Relaxed surfaces of Te2Si3O12 (R-3)

Miller indices refer to the conventional cell with roughly a = 8.4 Å, c = 21.7 Å. A slab's termination, or an adsorbate's site, needn't be the most stable one. Unless it was free, the lattice is the bulk crystal's, which may come from another functional.

A (0001) slab (48 O, 12 Si and 8 Te atoms), relaxed in r2SCAN:
68
Lattice="8.3969 0 0 -4.1984 7.2719 0 0 0 28.0738" pbc="T T F"
O 1.765 6.367 7.284
O 1.347 0.352 7.423
Te 0.209 4.972 7.376
O 4.578 6.511 7.556
O 0.752 3.129 7.811
O -1.691 4.832 7.846
Si 1.237 1.704 8.434
Si -3.057 5.328 8.516
O 4.443 3.948 8.652
O 2.814 1.827 8.785
Si 1.559 6.893 8.81
O 5.377 1.224 8.851
O 0.337 5.784 9.132
O 0.225 1.392 9.66
Te 4.253 2.433 9.83
O 2.776 6.517 9.824
O -2.887 6.116 9.941
O 5.745 3.022 10.849
O 3.059 3.482 10.877
Te 4.22 7.199 10.872
O 3.996 0.982 11.062
O 1.433 0.64 11.916
O 7.165 0.939 11.87
Si 6.58 2.429 12.128
O 4.007 5.758 12.078
Si 3.012 0.376 12.203
Si 3.011 4.473 12.164
O 1.477 4.959 12.228
O -0.613 3.471 12.33
O -0.89 6.065 12.292
Te 0.023 4.865 13.417
O 5.705 2.353 13.478
O 3.409 3.735 13.535
O 3.311 1.038 13.646
O 0.905 6.228 14.387
O 0.806 3.532 14.498
Te 4.192 2.402 14.616
O -1.49 4.914 14.555
O 5.106 1.202 15.741
O 4.828 3.796 15.702
O 2.738 2.308 15.805
Si 1.203 6.89 15.83
Si 1.205 2.794 15.868
Si -2.364 4.838 15.905
O 0.208 1.509 15.954
O 2.782 6.627 16.117
O -2.949 6.328 16.163
O 0.22 6.285 16.971
Te -0.004 0.068 17.161
O 1.156 3.785 17.155
O -1.529 4.245 17.183
O 7.103 1.15 18.092
O 1.44 0.75 18.208
Te -0.037 4.834 18.203
O 3.991 5.875 18.373
O 3.878 1.483 18.901
Si 2.656 0.374 19.223
O 1.401 5.44 19.248
O -1.162 6.043 19.182
O -0.228 3.319 19.381
Si 7.273 1.939 19.517
Si 2.979 5.563 19.599
O 5.906 2.434 20.187
O 3.463 4.138 20.221
O -0.362 0.756 20.477
O 2.868 6.915 20.61
O 2.451 0.9 20.749
Te 4.006 2.295 20.657

A (10-14) slab (72 O, 18 Si and 12 Te atoms), relaxed in r2SCAN:
102
Lattice="8.3969 0 0 0 12.1812 0 0 0 29.7268" pbc="T T F"
O 6.491 3.372 7.051
O 0.294 5.498 8.189
Si 6.412 3.974 8.487
O 7.296 5.416 8.672
O 4.971 4.604 8.986
O 8.216 0.707 9.118
O 2.61 5.497 9.59
O 6.682 2.856 9.696
Si 1 5.231 9.68
O 5.907 11.337 9.705
O 0.83 3.625 9.907
Si 7.483 11.737 10.092
Te 0.075 8.268 10.245
O 8.295 10.371 10.227
Te 8.226 2.11 10.491
O 4.764 6.777 10.454
Te 4.138 5.003 10.613
O 4.426 9.233 10.588
O 3.529 3.226 10.729
O 0.383 6.334 10.714
Te 4.402 11.133 10.889
O 4.141 0.834 11.01
O 1.531 1.425 11.026
O 6.875 8.241 11.245
Si 5.266 8.029 11.319
O 7.387 0.607 11.379
Si 2.991 1.917 11.474
O 5.704 4.679 11.699
O 1.237 8.609 11.693
O 2.688 10.926 11.791
O 7.898 3.089 12.09
O 3.162 5.449 12.203
O 5.436 10.987 12.43
Si 1.818 9.816 12.618
Si 6.535 3.713 12.701
O 4.942 7.931 12.889
O 2.901 2.107 13.087
O 5.585 2.465 13.168
O 0.664 10.659 13.37
Si 2.943 5.267 13.797
O 2.701 9.092 13.75
O 7.049 4.655 13.931
O 1.364 4.899 13.966
Si 5.411 11.352 14.028
O 4.39 0.366 14.388
O 6.917 11.771 14.422
Te 4.204 2.272 14.467
O 3.953 4.171 14.465
O 3.23 6.651 14.585
Te 4.17 8.276 14.588
O 4.963 10.004 14.805
O 7.632 9.175 14.922
O 0.968 0.346 15.142
Te 0.028 10.903 15.138
O 0.246 2.827 15.262
Te 8.392 4.726 15.26
O 8.205 6.632 15.339
O 5.679 7.408 15.305
Si 7.184 7.827 15.699
O 2.835 2.098 15.761
O 5.546 2.343 15.796
Si 1.255 1.731 15.93
O 1.498 10.087 15.976
O 3.535 8.52 16.357
O 7.01 4.533 16.559
O 1.298 4.891 16.64
O 7.653 11.248 16.838
Si 6.06 3.285 17.026
Si 2.381 9.363 17.109
O 7.159 8.192 17.297
O 1.036 1.549 17.523
O 4.697 3.909 17.637
O 1.511 8.253 17.936
O 6.891 2.319 18.028
O 2.962 10.57 18.033
Si 1.207 5.081 18.252
O 5.208 6.391 18.348
Si 7.329 11.15 18.407
O 5.721 10.938 18.482
O 2.668 5.573 18.7
O 0.058 6.164 18.716
Te 8.193 8.046 18.838
O 3.815 0.664 19.013
O 0.67 3.771 18.998
Te 0.061 1.995 19.114
O 8.169 9.946 19.139
Te 4.369 4.888 19.235
O 7.831 0.22 19.273
O 4.3 8.807 19.5
Te 4.123 10.911 19.482
Si 5.112 7.442 19.635
O 3.368 3.372 19.82
Si 3.198 1.767 20.047
O 5.914 4.141 20.031
O 6.688 7.842 20.021
O 1.589 1.5 20.136
O 4.38 6.291 20.609
O 7.625 2.394 20.74
O 5.299 1.582 21.055
Si 6.184 3.024 21.239
O 3.905 1.5 21.537
O 6.105 3.626 22.676

A (01-15) slab (72 O, 18 Si and 12 Te atoms), relaxed in r2SCAN with the first 38 atoms held:
102
Lattice="8.3969 0 0 4.1984 14.1867 0 0 0 25.4435" pbc="T T F"
O 3.473 0.794 10.683
O 11.355 11.655 10.754
O 6.827 2.218 10.91
O 5.633 11.368 10.928
Si 9.575 4.646 11.067
Si 7.218 11.303 11.286
O 2.764 4.58 11.425
O 9.967 13.731 11.443
O 5.439 4.294 11.599
O 0.726 0.968 11.67
Te 4.198 5.659 12.034
O 4.005 9.533 12.045
Si 6.023 2.877 12.144
O 7.552 12.657 12.097
O 7.52 10.028 12.219
Te 4.198 0.152 12.31
O 8.601 4.827 12.358
O 2.962 7.04 12.478
O 4.81 1.911 12.574
O 5.639 6.738 12.661
O 9.885 9.122 12.77
Si 3.003 8.603 12.928
Si 1.196 1.133 13.205
O 2.71 0.614 13.363
O 6.957 2.998 13.471
O 7.785 7.825 13.559
O 1.236 2.696 13.655
O 3.994 4.909 13.774
Te 8.397 9.584 13.823
O 9.273 13.895 13.914
Si 6.573 6.859 13.989
O 9.242 11.266 14.036
O 0.194 0.203 14.088
Te 8.397 4.077 14.099
O 7.156 5.442 14.534
O 3.473 8.768 14.463
O 9.831 5.156 14.708
O 6.827 10.192 14.689
O 5.437 9.587 6.118
O 6.274 3.575 6.439
O 8.813 5.692 6.979
O 3.024 8.71 7.178
Si 4.59 9.118 7.374
Si 7.017 3.504 7.776
O 9.795 10.501 7.974
O 4.012 1.288 8.135
O 5.203 7.743 8.058
Si 10.353 9.051 8.347
Te 8.402 11.833 8.255
O 7.588 2.139 8.383
O 9.116 8.015 8.447
O 4.613 10.438 8.46
Te 8.353 6.284 8.592
O 7.194 4.696 8.837
O 9.786 12.957 8.897
O 7.052 13.182 8.871
O 1.494 1.193 8.998
Si 2.994 0.581 9.144
Si 5.527 7.453 9.609
O 7.092 7.026 9.744
O 11.951 14.06 9.734
O 2.762 9.069 9.794
O 8.103 11.009 9.941
Te 8.402 1.612 10.04
O 9.474 5.892 10.029
Si 10.757 13.075 10.199
O 9.226 3.305 10.268
O 4.496 6.378 10.284
O 5.563 8.875 10.34
Te 4.225 10.238 10.329
Si 9.504 12.641 14.879
Si 3.003 4.943 15.069
O 5.225 12.01 15.121
O 5.733 7.438 15.266
O 11.055 12.672 15.325
O 9.173 8.964 15.439
O 5.588 2.648 15.729
O 8.188 3.384 15.846
Te 4.306 13.528 15.849
Si 5.903 10.749 15.874
O 3.193 3.65 15.987
O 3.335 6.293 15.952
Te 4.087 8.017 16.05
O 8.376 12.96 15.983
O 1.852 0.036 16.462
O 7.575 0.881 16.45
Si 7.056 2.396 16.482
O 4.839 9.674 16.482
Si 9.578 9.31 16.972
Si 7.549 13.876 17.028
O 2.615 8.543 17.169
O 6.73 11.066 17.218
O 4.008 1.151 17.343
Te 4.54 2.958 17.301
O 9.64 10.968 17.284
O 4.147 12.717 17.499
O 5.384 6.201 17.924
O 4.931 7.365 17.923
O 6.504 2.775 17.964
O 8.421 9.013 18.054
O 7.778 13.037 18.419
Te 8.107 11.073 18.486

A (2-1-13) slab (72 O, 18 Si and 12 Te atoms), relaxed in r2SCAN:
102
Lattice="8.8247 0 0 3.9949 13.9844 0 0 0 25.6628" pbc="T T F"
O 6.895 7.672 7.649
Te 3.258 3.917 7.754
O 3.205 10.297 7.86
O 7.679 12.8 7.884
O 6.404 12.055 8.004
O 7.138 1.852 8.111
O 4.758 2.975 8.299
O 2.004 2.68 8.366
O 9.517 10.909 8.513
O 9.345 8.292 8.609
O 3.051 7.823 8.77
Te 10.783 9.469 8.804
Si 7.669 8.141 8.879
O 3.804 13.175 8.931
Si 6.249 2.938 9.038
Si 8.846 12.281 8.978
O 9.929 13.514 9.043
O 3.111 5.154 9.12
O 6.707 4.481 9.239
Si 5.408 12.732 9.188
O 2.136 0.173 9.394
Te 7.419 0.575 9.603
O 7.173 9.587 9.578
Si 1.683 1.67 9.652
Si 3.527 6.661 9.739
O 8.931 1.754 9.97
O 5.124 6.678 9.953
O 7.796 6.957 10.13
O 6.247 1.959 10.348
O 5.484 11.671 10.43
O 8.158 12.074 10.445
O 10.941 9.738 10.681
Te 6.565 5.714 10.771
O 2.62 2.166 10.85
O 2.664 6.736 11.091
Te 7.015 10.669 11.116
O 5.268 4.453 11.405
O 11.437 13.888 11.373
O 7.868 4.605 11.605
O 5.794 9.386 11.815
O 8.533 9.792 11.906
Si 10.137 9.784 12.115
O 6.338 6.772 12.395
O 0.773 0.779 12.541
O 1.285 3.459 12.477
O 3.26 0.266 12.681
Te 2.311 1.883 12.703
Si 8.008 0.53 12.789
Si 8.985 4.563 12.776
O 9.671 6.009 12.75
O 6.872 11.636 12.762
O 3.983 2.695 12.913
Si 4.67 4.141 12.886
Si 5.646 8.174 12.874
O 10.777 11.052 12.901
Te 2.519 6.821 12.96
O 10.394 8.438 12.982
O 4.057 7.925 13.122
O 3.544 5.245 13.186
O 7.317 1.933 13.267
Si 7.512 12.905 13.548
O 9.116 12.896 13.757
O 11.855 13.303 13.848
O 5.787 4.099 14.058
O 8.387 4.251 14.258
O 6.212 8.8 14.29
Te 10.635 12.02 14.547
O 2.166 1.968 14.572
O 2.209 6.538 14.812
Te 7.089 2.99 14.892
O 6.708 12.95 14.982
O 9.491 10.615 15.218
O 3.341 11.018 15.233
O 7.407 6.745 15.315
O 5.858 1.747 15.533
O 8.53 2.027 15.709
O 4.723 6.951 15.693
Si 1.302 2.043 15.924
Si 3.147 7.034 16.011
Te 6.236 8.129 16.059
O 10.477 13.101 16.085
O 2.694 8.531 16.269
O 6.947 4.223 16.424
O 1.719 3.551 16.543
Si 3.416 9.956 16.475
Si 7.405 5.766 16.625
O 7.72 9.175 16.62
O 5.021 9.514 16.732
Si 8.803 10.408 16.685
Si 5.986 0.563 16.784
O 1.779 0.881 16.893
Te 6.867 13.22 16.859
O 4.309 0.412 17.053
O 8.132 11.78 17.15
O 2.825 6.024 17.297
O 8.896 5.729 17.363
O 6.516 6.852 17.552
O 11.245 10.634 17.659
O 9.97 9.888 17.779
O 5.62 12.391 17.803
Te 1.572 4.787 17.909
O 6.759 1.032 18.014
